Relaxed structures from a DFT study of an adlayer of acac on Ni/Si-terminated NiSi(010) (axes b < a < c)

They can include metastable forms and reference structures, such as a clean host or a free molecule. Learned potentials proposed many of the starting structures, and made any amorphous part.

A slab (C5H7Ni40O2Si40), relaxed in rev-vdW-DF2 with the first 32 atoms held:
94
Lattice="11.2008 0 0 -5.6004 10.3126 0 0 0 27.5" pbc="T T F"
Ni 1.742 0.04 6
Ni 7.342 0.04 6
Si -0.473 0.931 6
Si 5.128 0.931 6
Ni 1.058 2.618 6
Ni 6.659 2.618 6
Si 3.273 3.509 6
Si 8.873 3.509 6
Ni 1.742 5.196 6
Ni 7.343 5.196 6
Si -0.473 6.087 6
Si 5.128 6.087 6
Ni 1.058 7.774 6
Ni 6.659 7.774 6
Si -2.328 8.666 6
Si 3.273 8.666 6
Si 2.328 1.647 7.682
Si 7.928 1.647 7.682
Ni -1.058 2.538 7.682
Ni 4.542 2.538 7.682
Si 0.473 4.225 7.682
Si 6.073 4.225 7.682
Ni -1.742 5.117 7.682
Ni 3.858 5.117 7.682
Si -3.273 6.803 7.682
Si 2.328 6.803 7.682
Ni -1.058 7.695 7.682
Ni 4.542 7.695 7.682
Si 0.473 9.382 7.682
Si 6.073 9.382 7.682
Ni -1.742 10.273 7.682
Ni 3.858 10.273 7.682
Ni 1.766 0.04 9.342
Si -0.428 0.939 9.301
Ni 1.075 2.634 9.344
Si 8.849 3.533 9.323
Si -0.471 6.095 9.349
Si 5.144 6.087 9.345
Ni 1.04 7.788 9.344
Si 3.23 8.661 9.322
Ni 7.321 0.047 9.38
Si 5.129 0.932 9.355
Ni 6.633 2.631 9.357
Si 3.287 3.514 9.38
Ni 1.742 5.217 9.403
Ni 7.342 5.214 9.363
Ni 6.677 7.781 9.39
Si -2.323 8.652 9.352
Ni -1.074 2.534 10.94
Ni 3.874 10.286 10.916
Si 2.346 1.614 11.033
Si 7.967 1.673 10.981
Si 0.428 4.203 11.005
Si 6.029 4.207 11.03
Ni -1.726 5.112 11.042
Ni 3.87 5.147 11.029
Ni 4.533 7.708 10.97
Si 6.024 9.411 10.987
Ni -1.714 10.252 11.012
Ni 4.513 2.505 11.113
Si -3.228 6.804 11.08
Si 2.329 6.891 11.072
Ni -1.067 7.683 11.054
Si 0.478 9.319 11.092
Ni 1.731 5.24 12.445
Ni 1.634 0.091 12.531
Ni 7.428 0.101 12.483
Ni 1.012 2.631 12.524
Ni 6.684 2.627 12.533
Ni 7.336 5.189 12.533
Ni 6.663 7.863 12.517
Si 8.809 3.447 12.647
Si 3.133 3.508 12.634
Si -0.39 6.091 12.637
Si 5.248 6.102 12.614
Si 3.29 8.7 12.649
Si 5.248 0.875 12.702
Si 10.687 0.924 12.665
Si -2.379 8.743 12.702
Ni 1.123 7.851 12.814
O 4.547 0.325 14.125
O -0.905 6.299 14.251
C -1.32 9.225 14.321
C -0.006 8.52 14.551
C 0.147 7.142 14.67
H 0.719 9.136 15.096
H 1.518 5.546 15.151
H -3.131 9.677 15.428
C 1.137 6.484 15.584
C -2.201 9.103 15.565
H -2.461 8.049 15.74
H 1.981 7.148 15.808
H -1.671 9.498 16.447
H 0.62 6.23 16.527

A slab (C5H7Ni40O2Si40), relaxed in rev-vdW-DF2 with the first 32 atoms held:
94
Lattice="11.2008 0 0 -5.6004 10.3126 0 0 0 27.5" pbc="T T F"
Ni 1.742 0.04 6
Ni 7.342 0.04 6
Si -0.473 0.931 6
Si 5.128 0.931 6
Ni 1.058 2.618 6
Ni 6.659 2.618 6
Si 3.273 3.509 6
Si 8.873 3.509 6
Ni 1.742 5.196 6
Ni 7.343 5.196 6
Si -0.473 6.087 6
Si 5.128 6.087 6
Ni 1.058 7.774 6
Ni 6.659 7.774 6
Si -2.328 8.666 6
Si 3.273 8.666 6
Si 2.328 1.647 7.682
Si 7.928 1.647 7.682
Ni -1.058 2.538 7.682
Ni 4.542 2.538 7.682
Si 0.473 4.225 7.682
Si 6.073 4.225 7.682
Ni -1.742 5.117 7.682
Ni 3.858 5.117 7.682
Si -3.273 6.803 7.682
Si 2.328 6.803 7.682
Ni -1.058 7.695 7.682
Ni 4.542 7.695 7.682
Si 0.473 9.382 7.682
Si 6.073 9.382 7.682
Ni -1.742 10.273 7.682
Ni 3.858 10.273 7.682
Si -0.451 0.93 9.337
Si 5.133 0.92 9.348
Ni 1.04 2.628 9.34
Si 3.214 3.499 9.306
Si 8.879 3.517 9.349
Si 5.196 6.103 9.28
Ni 6.686 7.798 9.349
Si 3.252 8.697 9.319
Ni 1.745 0.057 9.403
Ni 7.332 0.056 9.373
Ni 6.673 2.622 9.38
Ni 1.712 5.208 9.373
Ni 7.381 5.205 9.352
Si -0.508 6.087 9.387
Ni 1.02 7.785 9.36
Si -2.312 8.659 9.388
Ni 4.509 2.541 10.932
Ni 3.893 5.128 10.86
Si 2.406 6.849 10.932
Ni 4.556 7.693 10.92
Ni -1.06 2.528 11.003
Si 6.024 4.253 10.97
Si 0.397 9.365 11.027
Si 6.055 9.372 11.042
Ni -1.772 10.292 11.045
Ni 3.903 10.282 11.009
Si 2.301 1.727 11.101
Si 7.981 1.659 11.063
Si 0.479 4.165 11.065
Ni -1.707 5.08 11.119
Si -3.28 6.756 11.072
Ni -1.114 7.657 11.162
Ni 1.888 5.267 12.393
Ni 7.334 0.036 12.499
Ni 6.588 2.677 12.47
Ni 1.127 7.798 12.49
Ni 1.689 0.114 12.554
Si 5.211 0.921 12.615
Si 3.343 3.554 12.642
Ni 7.252 5.187 12.561
Ni 6.582 7.77 12.561
Si 3.242 8.624 12.601
Si -0.406 1.007 12.684
Si 8.765 3.456 12.738
Si -0.273 6.038 12.677
Si 5.098 6.021 12.651
Si -2.511 8.672 12.678
Ni 1.123 2.774 12.79
O 9.766 1.209 14.021
O -0.697 5.401 14.228
C 9.643 2.623 14.328
C -0.159 3.125 14.626
C 0.161 4.464 14.728
H 1.842 5.787 14.991
H 7.754 2.3 15.338
H 0.424 2.448 15.266
C 1.296 4.999 15.537
C 8.738 2.745 15.55
H 8.597 3.804 15.813
H 1.996 4.208 15.831
H 9.188 2.217 16.407
H 0.875 5.47 16.443

A slab (C10H14Ni40O4Si40), relaxed in rev-vdW-DF2 with the first 32 atoms held:
108
Lattice="11.2008 0 0 -5.6004 10.3126 0 0 0 27.5" pbc="T T F"
Ni 1.742 0.04 6
Ni 7.342 0.04 6
Si -0.473 0.931 6
Si 5.128 0.931 6
Ni 1.058 2.618 6
Ni 6.659 2.618 6
Si 3.273 3.509 6
Si 8.873 3.509 6
Ni 1.742 5.196 6
Ni 7.343 5.196 6
Si -0.473 6.087 6
Si 5.128 6.087 6
Ni 1.058 7.774 6
Ni 6.659 7.774 6
Si -2.328 8.666 6
Si 3.273 8.666 6
Si 2.328 1.647 7.682
Si 7.928 1.647 7.682
Ni -1.058 2.538 7.682
Ni 4.542 2.538 7.682
Si 0.473 4.225 7.682
Si 6.073 4.225 7.682
Ni -1.742 5.117 7.682
Ni 3.858 5.117 7.682
Si -3.273 6.803 7.682
Si 2.328 6.803 7.682
Ni -1.058 7.695 7.682
Ni 4.542 7.695 7.682
Si 0.473 9.382 7.682
Si 6.073 9.382 7.682
Ni -1.742 10.273 7.682
Ni 3.858 10.273 7.682
Si -0.436 0.931 9.32
Si 5.117 0.923 9.349
Si 3.245 3.5 9.333
Si 8.867 3.517 9.328
Ni 7.362 5.199 9.343
Si 5.156 6.095 9.329
Si 3.244 8.69 9.319
Ni 1.754 0.059 9.364
Ni 7.318 0.053 9.393
Ni 1.06 2.628 9.354
Ni 6.655 2.618 9.364
Ni 1.742 5.198 9.369
Si -0.486 6.086 9.364
Ni 1.032 7.786 9.376
Ni 6.686 7.804 9.396
Si -2.318 8.663 9.365
Si 2.433 6.819 10.945
Ni 4.564 7.729 10.931
Si 8.006 1.669 11.011
Ni -1.061 2.523 10.968
Ni 4.499 2.516 10.977
Si 0.447 4.196 11.017
Si 6.015 4.223 10.975
Ni 3.905 5.098 11.006
Si -3.221 6.746 11.021
Si 0.361 9.398 11.045
Ni -1.781 10.273 11.047
Ni 3.889 10.289 10.985
Si 2.286 1.653 11.12
Ni -1.706 5.069 11.08
Ni -1.087 7.655 11.112
Si -5.131 9.473 11.074
Ni 6.661 2.663 12.414
Ni 1.841 5.238 12.407
Ni 1.118 7.796 12.433
Ni 6.649 7.8 12.416
Ni 7.298 0.089 12.463
Ni 7.299 5.193 12.504
Si -0.299 6.057 12.639
Si 5.193 6.109 12.61
Si -2.43 8.672 12.645
Si 3.195 8.674 12.559
Si -0.457 1.004 12.674
Si 5.139 0.993 12.677
Ni 1.018 2.766 12.674
Si 3.24 3.47 12.656
Si 8.793 3.456 12.709
Ni 1.681 0.122 12.772
O 9.76 1.242 14.044
O 3.85 2.917 14.129
O -0.698 5.446 14.207
C 4.101 1.492 14.308
C 9.662 2.668 14.316
O -1.945 8.874 14.273
C 2.78 0.797 14.53
C -0.132 3.168 14.56
C 0.188 4.51 14.66
C -2.991 9.735 14.662
H 1.836 5.877 14.934
H 2.069 1.411 15.091
H -4.381 8.157 15.139
H 0.459 2.503 15.206
H 7.814 2.379 15.393
H 5.877 1.947 15.455
C 1.342 5.037 15.452
C 4.961 1.349 15.561
C 8.798 2.836 15.559
C -4.01 9.103 15.564
H 5.239 0.295 15.713
H 2.082 4.256 15.668
H -4.862 9.774 15.741
H 8.661 3.904 15.786
H 4.41 1.71 16.446
H 9.274 2.34 16.422
H 0.944 5.44 16.401
H -3.527 8.871 16.53

A slab (C10H14Ni40O4Si40), relaxed in rev-vdW-DF2 with the first 32 atoms held:
108
Lattice="11.2008 0 0 -5.6004 10.3126 0 0 0 27.5" pbc="T T F"
Ni 1.742 0.04 6
Ni 7.342 0.04 6
Si -0.473 0.931 6
Si 5.128 0.931 6
Ni 1.058 2.618 6
Ni 6.659 2.618 6
Si 3.273 3.509 6
Si 8.873 3.509 6
Ni 1.742 5.196 6
Ni 7.343 5.196 6
Si -0.473 6.087 6
Si 5.128 6.087 6
Ni 1.058 7.774 6
Ni 6.659 7.774 6
Si -2.328 8.666 6
Si 3.273 8.666 6
Si 2.328 1.647 7.682
Si 7.928 1.647 7.682
Ni -1.058 2.538 7.682
Ni 4.542 2.538 7.682
Si 0.473 4.225 7.682
Si 6.073 4.225 7.682
Ni -1.742 5.117 7.682
Ni 3.858 5.117 7.682
Si -3.273 6.803 7.682
Si 2.328 6.803 7.682
Ni -1.058 7.695 7.682
Ni 4.542 7.695 7.682
Si 0.473 9.382 7.682
Si 6.073 9.382 7.682
Ni -1.742 10.273 7.682
Ni 3.858 10.273 7.682
Si 5.19 0.957 9.294
Si 3.256 3.533 9.329
Si -0.459 6.08 9.344
Si 5.13 6.088 9.34
Ni 6.641 7.78 9.338
Si -2.356 8.627 9.323
Ni 1.717 0.039 9.362
Ni 7.373 0.045 9.369
Si -0.503 0.952 9.389
Ni 6.692 2.637 9.383
Ni 1.035 2.651 9.386
Si 8.898 3.497 9.377
Ni 1.741 5.216 9.355
Ni 7.347 5.193 9.368
Ni 1.063 7.771 9.38
Si 3.269 8.673 9.351
Ni -1.73 10.256 10.839
Si 2.412 1.653 10.927
Ni 4.535 2.526 10.984
Si 5.992 4.242 11
Ni -1.737 5.11 11.03
Ni 3.866 5.123 11.018
Si -3.232 6.827 10.992
Ni -1.098 7.644 11.031
Ni 4.513 7.697 11.001
Si 0.396 9.357 10.965
Si 6.036 9.356 11.024
Si 7.991 1.635 11.066
Ni -1.083 2.546 11.139
Si 0.45 4.293 11.081
Si 2.337 6.768 11.079
Ni 3.901 10.261 11.143
Ni 1.84 0.081 12.41
Ni 1.165 2.657 12.414
Ni 7.258 0.029 12.481
Ni 6.602 2.63 12.457
Ni 7.193 5.335 12.455
Ni 0.956 7.792 12.5
Ni 6.764 7.866 12.525
Si 5.133 0.847 12.585
Si 3.281 3.511 12.624
Si -0.253 0.916 12.709
Si 8.642 3.642 12.663
Ni 1.771 5.25 12.733
Si 5.118 6.214 12.693
Si 3.12 8.63 12.674
Si -2.265 8.732 12.685
Si -0.428 5.999 12.763
H -0.139 3.176 14.123
O 3.769 8.099 14.127
O 3.842 3.762 14.226
O -1.052 5.48 14.244
O 10.416 0.793 14.334
C 4.087 6.702 14.313
C -1.903 4.345 14.44
C 2.811 5.929 14.533
C -1.13 3.094 14.597
C 2.767 4.547 14.683
H 7.731 0.928 14.946
C 9.68 1.808 14.878
H 2.053 6.492 15.092
H 7.769 5.659 15.161
H 1.645 2.828 15.349
C 8.216 4.696 15.442
H 5.869 7.233 15.431
H 7.416 3.944 15.461
C 8.504 1.314 15.644
C 4.962 6.621 15.565
C 1.896 3.847 15.677
H 5.257 5.58 15.758
H 0.978 4.413 15.884
H 8.82 0.46 16.262
H 8.054 2.083 16.28
H 4.408 7.008 16.435
H -2.549 4.79 16.453
H 2.473 3.755 16.615

A slab (C15H21Ni40O6Si40), relaxed in rev-vdW-DF2 with the first 32 atoms held:
122
Lattice="11.2008 0 0 -5.6004 10.3126 0 0 0 27.5" pbc="T T F"
Ni 1.742 0.04 6
Ni 7.342 0.04 6
Si -0.473 0.931 6
Si 5.128 0.931 6
Ni 1.058 2.618 6
Ni 6.659 2.618 6
Si 3.273 3.509 6
Si 8.873 3.509 6
Ni 1.742 5.196 6
Ni 7.343 5.196 6
Si -0.473 6.087 6
Si 5.128 6.087 6
Ni 1.058 7.774 6
Ni 6.659 7.774 6
Si -2.328 8.666 6
Si 3.273 8.666 6
Si 2.328 1.647 7.682
Si 7.928 1.647 7.682
Ni -1.058 2.538 7.682
Ni 4.542 2.538 7.682
Si 0.473 4.225 7.682
Si 6.073 4.225 7.682
Ni -1.742 5.117 7.682
Ni 3.858 5.117 7.682
Si -3.273 6.803 7.682
Si 2.328 6.803 7.682
Ni -1.058 7.695 7.682
Ni 4.542 7.695 7.682
Si 0.473 9.382 7.682
Si 6.073 9.382 7.682
Ni -1.742 10.273 7.682
Ni 3.858 10.273 7.682
Si -0.436 0.913 9.321
Si 5.133 0.903 9.344
Ni 1.056 2.623 9.348
Si 3.23 3.505 9.321
Si 8.848 3.524 9.314
Si 5.134 6.134 9.341
Ni 7.335 0.033 9.376
Ni 1.748 0.051 9.371
Ni 6.646 2.619 9.356
Ni 1.74 5.215 9.372
Ni 7.344 5.211 9.363
Si -0.475 6.091 9.351
Ni 1.049 7.789 9.359
Ni 6.676 7.811 9.409
Si -2.303 8.665 9.373
Si 3.282 8.665 9.359
Ni -1.062 2.52 10.932
Ni 4.49 2.506 10.942
Si 8.006 1.66 10.979
Si 0.437 4.194 11.007
Si 5.968 4.232 10.961
Ni -1.702 5.071 11.049
Ni 3.881 5.115 10.983
Si -3.18 6.774 10.999
Si 2.394 6.869 10.996
Ni -1.76 10.263 11.041
Ni 3.883 10.281 10.996
Si 2.288 1.638 11.116
Ni -1.035 7.649 11.123
Ni 4.521 7.712 11.107
Si 0.412 9.378 11.065
Si 6.058 9.445 11.094
Ni 6.654 2.669 12.365
Ni 1.81 5.219 12.381
Ni 7.319 5.195 12.422
Ni 6.7 7.782 12.423
Ni 7.284 0.14 12.475
Si -0.453 1.009 12.644
Si 3.228 3.478 12.62
Si 5.208 6.079 12.629
Ni 1.097 7.808 12.598
Si -2.394 8.669 12.649
Si 5.126 1.012 12.66
Ni 1.011 2.757 12.67
Si 8.786 3.458 12.656
Si -0.328 6.015 12.651
Si 3.251 8.779 12.708
Ni 1.689 0.105 12.764
O 9.721 1.241 13.989
O 3.846 2.934 14.093
O 4.377 5.811 14.074
O -0.65 5.423 14.24
C 4.097 1.519 14.288
C 9.633 2.665 14.262
O 1.932 7.465 14.271
O -1.903 8.905 14.272
C 2.783 0.815 14.509
C -0.152 3.118 14.515
C 2.985 8.332 14.645
C 0.192 4.447 14.693
C -2.959 9.753 14.657
H 1.691 10.088 14.777
H 2.064 1.424 15.067
H -4.347 8.179 15.124
H 0.395 2.424 15.169
H 1.823 5.754 15.22
C 4.657 6.504 15.225
H 7.765 2.447 15.336
C 2.409 9.528 15.404
H 5.867 1.968 15.452
C 8.769 2.86 15.502
C 4.044 7.677 15.47
C 4.934 1.397 15.559
C 1.295 4.869 15.601
H 6.591 5.668 15.593
C -3.961 9.11 15.563
H 8.675 3.934 15.725
H 3.195 10.22 15.727
H 5.177 0.344 15.758
H 1.996 4.044 15.78
H -4.808 9.78 15.766
C 5.63 5.811 16.12
H 1.86 9.138 16.28
H 4.374 1.806 16.418
H 9.222 2.353 16.371
H 5.254 4.805 16.368
H 4.312 8.189 16.399
H -3.461 8.854 16.516
H 0.832 5.165 16.561
H 5.805 6.373 17.047

A slab (C15H21Ni40O6Si40), relaxed in rev-vdW-DF2 with the first 32 atoms held:
122
Lattice="11.2008 0 0 -5.6004 10.3126 0 0 0 27.5" pbc="T T F"
Ni 1.742 0.04 6
Ni 7.342 0.04 6
Si -0.473 0.931 6
Si 5.128 0.931 6
Ni 1.058 2.618 6
Ni 6.659 2.618 6
Si 3.273 3.509 6
Si 8.873 3.509 6
Ni 1.742 5.196 6
Ni 7.343 5.196 6
Si -0.473 6.087 6
Si 5.128 6.087 6
Ni 1.058 7.774 6
Ni 6.659 7.774 6
Si -2.328 8.666 6
Si 3.273 8.666 6
Si 2.328 1.647 7.682
Si 7.928 1.647 7.682
Ni -1.058 2.538 7.682
Ni 4.542 2.538 7.682
Si 0.473 4.225 7.682
Si 6.073 4.225 7.682
Ni -1.742 5.117 7.682
Ni 3.858 5.117 7.682
Si -3.273 6.803 7.682
Si 2.328 6.803 7.682
Ni -1.058 7.695 7.682
Ni 4.542 7.695 7.682
Si 0.473 9.382 7.682
Si 6.073 9.382 7.682
Ni -1.742 10.273 7.682
Ni 3.858 10.273 7.682
Ni 1.75 0.035 9.332
Si 5.132 0.937 9.348
Si 8.865 3.505 9.336
Ni 1.755 5.205 9.344
Si -0.458 6.111 9.338
Si 5.147 6.089 9.328
Si 3.259 8.673 9.341
Ni 7.34 0.04 9.378
Si -0.461 0.948 9.353
Ni 1.063 2.643 9.391
Ni 6.653 2.625 9.375
Si 3.276 3.489 9.363
Ni 7.339 5.201 9.373
Ni 1.06 7.78 9.369
Ni 6.666 7.794 9.357
Si -2.321 8.641 9.357
Si 2.382 1.581 10.996
Si 8.004 1.651 10.991
Si 5.973 4.225 11.007
Si 0.448 4.317 11.042
Ni -1.736 5.112 10.986
Ni 3.865 5.104 10.996
Si -3.236 6.816 11.014
Si 2.381 6.779 11.034
Ni 4.559 7.701 10.964
Si 0.382 9.35 11.002
Si 6.073 9.402 11.046
Ni -1.739 10.222 11.004
Ni 3.912 10.27 11.044
Ni 4.521 2.475 11.087
Ni -1.086 2.58 11.057
Ni -1.115 7.656 11.114
Ni 7.351 0.041 12.38
Ni 6.65 2.623 12.437
Ni 1.118 2.698 12.378
Ni 7.216 5.285 12.472
Ni 1.049 7.786 12.475
Ni 6.755 7.847 12.515
Ni 1.689 0.126 12.621
Si -0.402 1.001 12.626
Si 3.254 3.522 12.637
Si 8.678 3.609 12.635
Si 3.198 8.636 12.607
Si 5.226 0.85 12.7
Ni 1.767 5.263 12.697
Si -0.409 6.049 12.686
Si 5.128 6.198 12.664
Si -2.33 8.762 12.819
H -0.314 3.341 14.025
O 3.823 8.134 14.086
O 4.631 0.411 14.197
O 10.087 0.971 14.203
O 3.789 3.795 14.238
O -1.096 5.66 14.194
H 0.589 8.534 14.25
C 4.093 6.723 14.282
C -1.33 3.295 14.441
C -1.994 4.608 14.43
O 1.767 0.659 14.489
C 2.794 5.985 14.491
C -1.426 9.363 14.516
C 2.71 4.604 14.648
C 9.429 2.006 14.746
H 7.45 1.22 14.937
H 2.044 6.571 15.038
C -0.223 8.581 15.017
H 1.534 2.91 15.275
H 7.824 6.005 15.267
H -0.498 7.562 15.317
H 5.87 7.217 15.422
H 7.315 4.311 15.457
C 8.179 4.986 15.467
C 4.947 6.628 15.546
C -3.582 10.184 15.505
C 8.271 1.591 15.584
C 1.79 3.926 15.615
C -2.474 9.38 15.564
H 0.883 4.519 15.794
H 5.211 5.581 15.751
H 0.216 9.115 15.877
H 8.586 0.744 16.213
H 7.889 2.398 16.216
H 5.626 9.884 16.228
H 4.389 7.035 16.406
H -2.335 8.725 16.426
H -2.56 4.963 16.473
H 2.336 3.817 16.572
C -4.601 10.225 16.615
H 0.865 0.949 16.963
H -4.306 9.598 17.468

A slab (C15H21Ni40O6Si40), relaxed in rev-vdW-DF2 with the first 32 atoms held:
122
Lattice="11.2008 0 0 -5.6004 10.3126 0 0 0 27.5" pbc="T T F"
Ni 1.742 0.04 6
Ni 7.342 0.04 6
Si -0.473 0.931 6
Si 5.128 0.931 6
Ni 1.058 2.618 6
Ni 6.659 2.618 6
Si 3.273 3.509 6
Si 8.873 3.509 6
Ni 1.742 5.196 6
Ni 7.343 5.196 6
Si -0.473 6.087 6
Si 5.128 6.087 6
Ni 1.058 7.774 6
Ni 6.659 7.774 6
Si -2.328 8.666 6
Si 3.273 8.666 6
Si 2.328 1.647 7.682
Si 7.928 1.647 7.682
Ni -1.058 2.538 7.682
Ni 4.542 2.538 7.682
Si 0.473 4.225 7.682
Si 6.073 4.225 7.682
Ni -1.742 5.117 7.682
Ni 3.858 5.117 7.682
Si -3.273 6.803 7.682
Si 2.328 6.803 7.682
Ni -1.058 7.695 7.682
Ni 4.542 7.695 7.682
Si 0.473 9.382 7.682
Si 6.073 9.382 7.682
Ni -1.742 10.273 7.682
Ni 3.858 10.273 7.682
Si -0.436 0.955 9.339
Ni 6.628 2.619 9.329
Si 3.274 3.482 9.349
Si 8.842 3.499 9.317
Ni 1.757 5.2 9.345
Si -0.435 6.109 9.309
Si 5.157 6.091 9.321
Ni 1.756 0.045 9.393
Ni 7.327 0.033 9.385
Si 5.09 0.921 9.37
Ni 1.079 2.653 9.412
Ni 7.343 5.196 9.366
Ni 1.056 7.799 9.359
Ni 6.667 7.779 9.39
Si -2.326 8.664 9.36
Si 3.274 8.66 9.35
Si 7.95 1.66 10.945
Ni -1.704 5.101 10.911
Ni 3.877 5.089 10.949
Ni -1.052 2.61 10.992
Si 6.033 4.207 11.04
Si 2.369 6.775 10.987
Ni 4.513 7.647 11.037
Ni -1.121 7.659 11.049
Si 0.409 9.382 11.041
Si 6.005 9.363 11.008
Ni 3.906 10.29 11.006
Si 2.366 1.63 11.07
Ni 4.524 2.501 11.071
Si 0.476 4.324 11.093
Si -3.245 6.749 11.053
Ni -1.768 10.237 11.14
Ni 1.033 7.79 12.432
Ni 1.092 2.7 12.509
Ni 7.328 5.164 12.549
Ni 6.619 7.777 12.47
Ni 1.569 0.107 12.576
Ni 7.422 0.112 12.557
Si 5.25 0.886 12.636
Ni 6.702 2.639 12.552
Si 3.154 8.65 12.595
Si -0.539 1.11 12.67
Si 8.848 3.274 12.736
Si 3.22 3.577 12.66
Ni 1.777 5.352 12.668
Si 5.194 6.006 12.664
Si -0.436 6.08 12.688
Si -2.512 8.677 12.672
O 9.354 1.844 13.792
O -2.401 4.529 13.902
O 4.19 3.811 14.041
O 3.575 7.958 14.134
O -1.696 8.413 14.139
C 8.133 1.01 14.245
C 4.322 5.233 14.282
O 4.986 0.805 14.351
C -1.3 5.406 14.37
C 2.915 5.731 14.511
H 0.125 3.736 14.554
C 2.613 7.082 14.561
C 7.088 2.007 14.698
H 1.039 8.55 14.86
C 5.776 1.661 15.034
C -0.399 4.473 15.19
H 2.319 5.071 15.154
C -2.197 7.686 15.183
C -1.975 6.366 15.304
C 1.477 7.662 15.348
H 3.936 9.964 15.251
H 7.493 2.774 15.379
H 6.195 4.99 15.352
C 8.694 0.318 15.481
C 5.209 5.457 15.503
H 0.681 6.934 15.527
H 5.361 6.538 15.649
H -3.838 8.955 15.67
H 0.355 5.031 15.757
H -1.027 3.92 15.91
H 2.31 10.043 15.973
H 4.101 2.473 16.102
H 9.04 1.089 16.195
H -2.384 5.886 16.201
C -2.959 8.511 16.171
C 5.125 2.128 16.292
H 1.873 7.983 16.329
H 4.74 5.04 16.409
H -2.337 9.351 16.52
H 5.71 2.91 16.788
H 5.07 1.257 16.972
H -3.295 7.917 17.029

A slab (C20H28Ni40O8Si40), relaxed in rev-vdW-DF2 with the first 32 atoms held:
136
Lattice="11.2008 0 0 -5.6004 10.3126 0 0 0 27.5" pbc="T T F"
Ni 1.742 0.04 6
Ni 7.342 0.04 6
Si -0.473 0.931 6
Si 5.128 0.931 6
Ni 1.058 2.618 6
Ni 6.659 2.618 6
Si 3.273 3.509 6
Si 8.873 3.509 6
Ni 1.742 5.196 6
Ni 7.343 5.196 6
Si -0.473 6.087 6
Si 5.128 6.087 6
Ni 1.058 7.774 6
Ni 6.659 7.774 6
Si -2.328 8.666 6
Si 3.273 8.666 6
Si 2.328 1.647 7.682
Si 7.928 1.647 7.682
Ni -1.058 2.538 7.682
Ni 4.542 2.538 7.682
Si 0.473 4.225 7.682
Si 6.073 4.225 7.682
Ni -1.742 5.117 7.682
Ni 3.858 5.117 7.682
Si -3.273 6.803 7.682
Si 2.328 6.803 7.682
Ni -1.058 7.695 7.682
Ni 4.542 7.695 7.682
Si 0.473 9.382 7.682
Si 6.073 9.382 7.682
Ni -1.742 10.273 7.682
Ni 3.858 10.273 7.682
Ni 6.64 2.62 9.346
Si 3.244 3.479 9.341
Si 8.877 3.481 9.346
Si -0.433 6.09 9.319
Si 5.149 6.126 9.326
Si -2.334 8.66 9.346
Ni 1.756 0.046 9.355
Ni 7.344 0.038 9.368
Si 5.096 0.921 9.36
Si -0.458 0.951 9.369
Ni 1.057 2.638 9.393
Ni 1.749 5.201 9.36
Ni 7.348 5.192 9.356
Ni 1.064 7.796 9.357
Ni 6.657 7.802 9.365
Si 3.3 8.682 9.37
Ni -1.722 5.075 10.942
Ni 3.847 5.133 10.936
Si 7.967 1.648 10.953
Ni 4.497 2.519 11.025
Si 5.984 4.255 10.982
Si -3.25 6.784 11.018
Si 2.362 6.821 11
Ni -1.098 7.656 11.021
Si 0.411 9.403 11.005
Si 6.062 9.394 11.041
Si 2.339 1.591 11.076
Ni -1.048 2.539 11.109
Si 0.463 4.283 11.108
Ni 4.531 7.707 11.096
Ni -1.754 10.223 11.093
Ni 3.922 10.295 11.07
Ni 1 7.821 12.43
Ni 1.132 2.676 12.541
Ni 6.617 2.684 12.469
Ni 7.277 5.226 12.49
Ni 7.331 0.151 12.574
Si 5.156 0.941 12.619
Si 3.212 3.607 12.6
Ni 6.717 7.775 12.594
Si 3.112 8.714 12.632
Ni -3.821 10.239 12.65
Si 8.732 3.439 12.711
Ni 1.735 5.374 12.654
Si 5.151 6.022 12.665
Si -0.487 6.104 12.67
Si -2.281 8.597 12.718
Si -0.674 1.259 13.06
O 9.103 1.988 13.854
O 4.119 3.837 14.03
O -2.496 4.636 13.97
O 5.007 10.167 14.031
C 7.891 1.183 14.224
O 3.502 7.99 14.159
C -4.908 9.702 14.243
C 4.249 5.252 14.299
O -1.535 8.618 14.27
O 4.803 1.019 14.368
O 0.241 2.166 14.426
C -1.408 5.537 14.358
H 5.957 7.527 14.383
C 6.848 2.27 14.499
C 2.839 5.759 14.503
H 0.323 4.219 14.6
C 2.552 7.112 14.574
C 1.686 0.349 14.736
H 1.015 8.59 14.893
C 1.293 1.643 15.023
C 5.615 1.818 15.027
C 6.258 8.408 14.999
H 7.285 3.05 15.146
H 2.225 5.12 15.148
C -0.435 4.707 15.212
H -3.024 10.282 15.22
C -1.933 6.526 15.346
H 6.102 5.04 15.436
C 1.458 7.713 15.394
C -1.786 7.861 15.37
H -3.992 8.165 15.472
H 3.367 10.024 15.465
C 8.226 0.509 15.555
C 5.067 5.387 15.583
H 0.669 6.998 15.627
H 2.543 3.239 15.711
H -1.014 3.937 15.746
H 5.463 8.495 15.76
H 5.085 6.428 15.921
H 7.303 0.089 15.978
H 0.07 5.329 15.961
C 1.884 2.459 16.122
H 8.605 1.275 16.26
H -2.199 6.061 16.305
H 1.909 8.066 16.341
C 5.226 2.103 16.438
H 4.596 4.794 16.384
H 4.357 2.765 16.489
H 1.077 2.949 16.685
C -1.748 8.621 16.67
H 2.464 1.825 16.801
H -0.768 9.12 16.754
H -2.517 9.402 16.756
H 4.942 1.153 16.92
H 6.056 2.556 16.991
H -1.858 7.933 17.518
